Relaxed surfaces of InAlO3 (P63/mmc)

Miller indices refer to the conventional cell with roughly a = 3.3 Å, c = 12.0 Å. A slab's termination, or an adsorbate's site, needn't be the most stable one. Unless it was free, the lattice is the bulk crystal's, which may come from another functional.

A (11-20) slab (10 Al, 10 In and 30 O atoms), relaxed in r2SCAN:
50
Lattice="5.631 0 0 0 11.8731 0 0 0 20.8421" pbc="T T F"
O 4.544 1.156 7.062
O 4.544 4.781 7.062
O 1.087 7.092 7.062
O 1.087 10.717 7.062
In 2.815 0 7.213
In 2.815 5.937 7.213
O 2.609 2.968 7.28
O 3.022 8.905 7.28
Al 4.337 2.968 7.386
Al 1.294 8.905 7.386
In 0 0 8.684
In 0 5.937 8.684
O 1.805 1.055 8.794
Al 1.727 2.968 8.792
O 5.498 2.968 8.805
O 1.805 4.882 8.794
O 3.826 6.991 8.794
O 0.133 8.905 8.805
Al 3.904 8.905 8.792
O 3.826 10.818 8.794
In 2.815 0 10.421
O 4.661 1.091 10.421
O 2.676 2.968 10.421
Al 4.57 2.968 10.421
O 4.661 4.846 10.421
In 2.815 5.937 10.421
O 0.97 7.027 10.421
Al 1.061 8.905 10.421
O 2.954 8.905 10.421
O 0.97 10.783 10.421
O 1.805 1.055 12.048
O 5.498 2.968 12.037
O 1.805 4.882 12.048
O 3.826 6.991 12.048
O 0.133 8.905 12.037
O 3.826 10.818 12.048
Al 1.727 2.968 12.05
Al 3.904 8.905 12.05
In 0 0 12.159
In 0 5.937 12.159
Al 4.337 2.968 13.456
Al 1.294 8.905 13.456
In 2.815 0 13.629
O 2.609 2.968 13.562
In 2.815 5.937 13.629
O 3.022 8.905 13.562
O 4.544 1.156 13.78
O 4.544 4.781 13.78
O 1.087 7.092 13.78
O 1.087 10.717 13.78

A (11-20) slab with H added as an adsorbate (10 Al, 1 H, 10 In and 30 O atoms, net moment 1 μB), relaxed in r2SCAN with the first 30 atoms held:
51
Lattice="5.631 0 0 0 11.8731 0 0 0 20.8421" pbc="T T F"
O 4.544 1.156 5.812
O 4.544 4.781 5.812
O 1.087 7.092 5.812
O 1.087 10.717 5.812
In 2.815 0 5.963
O 2.609 2.968 6.03
In 2.815 5.937 5.963
O 3.022 8.905 6.03
Al 4.337 2.968 6.136
Al 1.294 8.905 6.136
In 0 0 7.434
In 0 5.937 7.434
O 1.805 1.055 7.544
Al 1.727 2.968 7.542
O 1.805 4.882 7.544
O 3.826 6.991 7.544
Al 3.904 8.905 7.542
O 3.826 10.818 7.544
O 5.498 2.968 7.555
O 0.133 8.905 7.555
In 2.815 0 9.171
O 4.661 1.091 9.171
O 2.676 2.968 9.171
Al 4.57 2.968 9.171
O 4.661 4.846 9.171
In 2.815 5.937 9.171
O 0.97 7.027 9.171
Al 1.061 8.905 9.171
O 2.954 8.905 9.171
O 0.97 10.783 9.171
O 5.541 3.009 10.724
O 1.76 4.88 10.713
O 0.108 8.819 10.75
Al 3.915 8.908 10.749
Al 1.743 2.966 10.769
O 1.827 1.076 10.861
In 5.617 5.979 10.886
O 3.759 6.998 10.857
O 3.796 10.785 10.881
In 5.628 11.855 10.98
Al 4.458 3.018 12.179
Al 1.208 8.829 12.204
O 2.7 3.16 12.262
In 2.795 5.664 12.363
O 3.06 8.84 12.407
O 4.684 1.28 12.494
O 1.169 7.047 12.491
O 1.016 10.561 12.489
In 2.783 0.22 12.611
O 4.686 4.803 12.55
H 3.262 9.66 12.881

A (11-20) slab (10 Al, 10 In and 30 O atoms), relaxed in r2SCAN with the first 30 atoms held:
50
Lattice="5.631 0 0 0 11.8731 0 0 0 20.8421" pbc="T T F"
O 4.544 1.156 5.812
O 4.544 4.781 5.812
O 1.087 7.092 5.812
O 1.087 10.717 5.812
In 2.815 0 5.963
O 2.609 2.968 6.03
In 2.815 5.937 5.963
O 3.022 8.905 6.03
Al 4.337 2.968 6.136
Al 1.294 8.905 6.136
In 0 0 7.434
In 0 5.937 7.434
O 1.805 1.055 7.544
Al 1.727 2.968 7.542
O 1.805 4.882 7.544
O 3.826 6.991 7.544
Al 3.904 8.905 7.542
O 3.826 10.818 7.544
O 5.498 2.968 7.555
O 0.133 8.905 7.555
In 2.815 0 9.171
O 4.661 1.091 9.171
O 2.676 2.968 9.171
Al 4.57 2.968 9.171
O 4.661 4.846 9.171
In 2.815 5.937 9.171
O 0.97 7.027 9.171
Al 1.061 8.905 9.171
O 2.954 8.905 9.171
O 0.97 10.783 9.171
O 1.723 4.863 10.691
O 3.907 10.8 10.691
O 5.501 2.895 10.786
Al 1.723 2.958 10.789
O 0.13 8.832 10.786
Al 3.908 8.894 10.789
In 0.007 0.07 10.922
O 1.867 1.045 10.893
In 5.623 6.007 10.922
O 3.764 6.981 10.893
Al 4.355 2.932 12.212
Al 1.277 8.868 12.212
O 2.623 3.202 12.301
O 3.008 9.138 12.301
In 2.783 5.624 12.366
In 2.847 11.562 12.367
O 4.425 1.121 12.515
O 4.671 4.73 12.547
O 1.205 7.057 12.514
O 0.96 10.667 12.547

A (11-20) slab (10 Al, 10 In and 30 O atoms), relaxed in HSE06+D4 with the first 30 atoms held:
50
Lattice="5.631 0 0 0 11.8731 0 0 0 20.8421" pbc="T T F"
O 4.544 1.156 5.812
O 4.544 4.781 5.812
O 1.087 7.092 5.812
O 1.087 10.717 5.812
In 2.815 0 5.963
O 2.609 2.968 6.03
In 2.815 5.937 5.963
O 3.022 8.905 6.03
Al 4.337 2.968 6.136
Al 1.294 8.905 6.136
In 0 0 7.434
In 0 5.937 7.434
O 1.805 1.055 7.544
Al 1.727 2.968 7.542
O 1.805 4.882 7.544
O 3.826 6.991 7.544
Al 3.904 8.905 7.542
O 3.826 10.818 7.544
O 5.498 2.968 7.555
O 0.133 8.905 7.555
In 2.815 0 9.171
O 4.661 1.091 9.171
O 2.676 2.968 9.171
Al 4.57 2.968 9.171
O 4.661 4.846 9.171
In 2.815 5.937 9.171
O 0.97 7.027 9.171
Al 1.061 8.905 9.171
O 2.954 8.905 9.171
O 0.97 10.783 9.171
O 1.723 4.866 10.677
O 3.907 10.803 10.678
O 5.504 2.9 10.77
Al 1.721 2.957 10.769
O 0.127 8.837 10.77
Al 3.91 8.893 10.77
In 0.007 0.064 10.898
O 1.855 1.042 10.866
In 5.624 6.001 10.898
O 3.776 6.978 10.865
Al 4.346 2.931 12.179
Al 1.285 8.867 12.179
O 2.622 3.193 12.27
In 2.787 5.639 12.327
O 3.009 9.128 12.27
In 2.844 11.577 12.327
O 4.417 1.118 12.481
O 4.65 4.734 12.512
O 1.213 7.054 12.48
O 0.982 10.67 12.512

A (11-20) slab with H added as an adsorbate (10 Al, 1 H, 10 In and 30 O atoms, net moment 1 μB), relaxed in HSE06+D4 with the first 30 atoms held:
51
Lattice="5.631 0 0 0 11.8731 0 0 0 20.8421" pbc="T T F"
O 4.544 1.156 5.812
O 4.544 4.781 5.812
O 1.087 7.092 5.812
O 1.087 10.717 5.812
In 2.815 0 5.963
O 2.609 2.968 6.03
In 2.815 5.937 5.963
O 3.022 8.905 6.03
Al 4.337 2.968 6.136
Al 1.294 8.905 6.136
In 0 0 7.434
In 0 5.937 7.434
O 1.805 1.055 7.544
Al 1.727 2.968 7.542
O 1.805 4.882 7.544
O 3.826 6.991 7.544
Al 3.904 8.905 7.542
O 3.826 10.818 7.544
O 5.498 2.968 7.555
O 0.133 8.905 7.555
In 2.815 0 9.171
O 4.661 1.091 9.171
O 2.676 2.968 9.171
Al 4.57 2.968 9.171
O 4.661 4.846 9.171
In 2.815 5.937 9.171
O 0.97 7.027 9.171
Al 1.061 8.905 9.171
O 2.954 8.905 9.171
O 0.97 10.783 9.171
Al 1.743 2.945 10.747
O 5.549 3.054 10.711
O 0.102 8.832 10.724
Al 3.918 8.955 10.713
O 1.78 1.063 10.775
O 1.809 4.884 10.787
O 3.795 7.024 10.825
O 3.807 10.801 10.831
In 5.626 5.95 10.856
In 5.628 11.821 10.983
Al 4.456 3.018 12.148
O 2.705 2.943 12.233
Al 1.174 8.883 12.177
In 2.816 5.863 12.339
O 3.022 8.897 12.336
O 4.761 1.301 12.496
O 4.581 4.817 12.503
O 1.141 7.092 12.478
O 0.979 10.584 12.499
In 2.755 0.5 12.617
H 3.171 9.772 12.716
